Relaxed structures: Mg2Pt5P2

In Mg2Pt5P2, a fraction x of the P atoms was replaced by As. Every composition used one cell of 9 atoms with 2 of these sites, and the atoms and the lattice relaxed.

Mg2Pt5P2 (P4/mmm), relaxed in LAK (VASP):
{"group": "P4/mmm", "cell": {"a": 4.123, "c": 8.392}, "sites": [["Mg", "1a", 0, 0, 0], ["Mg", "1b", 0, 0, 0.5], ["P", "2h", 0.5, 0.5, 0.3731], ["Pt", "1c", 0.5, 0.5, 0], ["Pt", "4i", 0, 0.5, 0.2428]]}

Mg2Pt5P2 (P4/mmm), relaxed in LDA (SIESTA):
{"group": "P4/mmm", "cell": {"a": 4.017, "c": 8.362}, "sites": [["Mg", "1a", 0, 0, 0], ["Mg", "1b", 0, 0, 0.5], ["P", "2h", 0.5, 0.5, 0.3742], ["Pt", "1c", 0.5, 0.5, 0], ["Pt", "4i", 0, 0.5, 0.2353]]}

Mg2Pt5AsP (P4mm), unstable to distortion according to a learned potential, relaxed in PBEsol (VASP):
{"group": "P4mm", "cell": {"a": 4.104, "c": 8.476}, "sites": [["As", "1b", 0.5, 0.5, 0.377], ["Mg", "1a", 0, 0, 0.5047], ["Mg", "1a", 0, 0, 0.9984], ["P", "1b", 0.5, 0.5, 0.6415], ["Pt", "1b", 0.5, 0.5, 0.997], ["Pt", "2c", 0, 0.5, 0.225], ["Pt", "2c", 0, 0.5, 0.7657]]}

Mg2Pt5AsP (P4mm), unstable to distortion according to a learned potential, relaxed in MS-B86bl (VASP):
{"group": "P4mm", "cell": {"a": 4.105, "c": 8.481}, "sites": [["As", "1b", 0.5, 0.5, 0.3766], ["Mg", "1a", 0, 0, 0.5044], ["Mg", "1a", 0, 0, 0.9983], ["P", "1b", 0.5, 0.5, 0.6415], ["Pt", "1b", 0.5, 0.5, 0.9969], ["Pt", "2c", 0, 0.5, 0.2255], ["Pt", "2c", 0, 0.5, 0.7657]]}

Mg2Pt5AsP (P4mm), unstable to distortion according to a learned potential, relaxed in LAK (VASP):
{"group": "P4mm", "cell": {"a": 4.262, "c": 8.267}, "sites": [["As", "1b", 0.5, 0.5, 0.3723], ["Mg", "1a", 0, 0, 0.5019], ["Mg", "1a", 0, 0, 0.9991], ["P", "1b", 0.5, 0.5, 0.6505], ["Pt", "1b", 0.5, 0.5, 0.9954], ["Pt", "2c", 0, 0.5, 0.2305], ["Pt", "2c", 0, 0.5, 0.76]]}

Mg2Pt5AsP (P4mm), unstable to distortion according to a learned potential, relaxed in LDA (SIESTA):
{"group": "P4mm", "cell": {"a": 4.076, "c": 8.467}, "sites": [["As", "1b", 0.5, 0.5, 0.3789], ["Mg", "1a", 0, 0, 0.5031], ["Mg", "1a", 0, 0, 0.9987], ["P", "1b", 0.5, 0.5, 0.6421], ["Pt", "1b", 0.5, 0.5, 0.9973], ["Pt", "2c", 0, 0.5, 0.2218], ["Pt", "2c", 0, 0.5, 0.7682]]}

Mg2Pt5As2 (P4/mmm), unstable to distortion according to a learned potential, relaxed in PBEsol (VASP):
{"group": "P4/mmm", "cell": {"a": 4.143, "c": 8.65}, "sites": [["As", "2h", 0.5, 0.5, 0.3642], ["Mg", "1a", 0, 0, 0], ["Mg", "1b", 0, 0, 0.5], ["Pt", "1c", 0.5, 0.5, 0], ["Pt", "4i", 0, 0.5, 0.2212]]}

Mg2Pt5As2 (P4/mmm), unstable to distortion according to a learned potential, relaxed in MS-B86bl (VASP):
{"group": "P4/mmm", "cell": {"a": 4.146, "c": 8.65}, "sites": [["As", "2h", 0.5, 0.5, 0.3637], ["Mg", "1a", 0, 0, 0], ["Mg", "1b", 0, 0, 0.5], ["Pt", "1c", 0.5, 0.5, 0], ["Pt", "4i", 0, 0.5, 0.2218]]}

Mg2Pt5As2 (P4/mmm), unstable to distortion according to a learned potential, relaxed in LAK (VASP) (doubtful: it relaxed to a cell whose proportions differ from the given one's by over 8%):
{"group": "P4/mmm", "cell": {"a": 4.395, "c": 8.176}, "sites": [["As", "2h", 0.5, 0.5, 0.3515], ["Mg", "1a", 0, 0, 0], ["Mg", "1b", 0, 0, 0.5], ["Pt", "1c", 0.5, 0.5, 0], ["Pt", "4i", 0, 0.5, 0.2267]]}

Mg2Pt5As2 (P4/mmm), unstable to distortion according to a learned potential, relaxed in LDA (SIESTA):
{"group": "P4/mmm", "cell": {"a": 4.082, "c": 8.801}, "sites": [["As", "2h", 0.5, 0.5, 0.3658], ["Mg", "1a", 0, 0, 0], ["Mg", "1b", 0, 0, 0.5], ["Pt", "1c", 0.5, 0.5, 0], ["Pt", "4i", 0, 0.5, 0.2153]]}
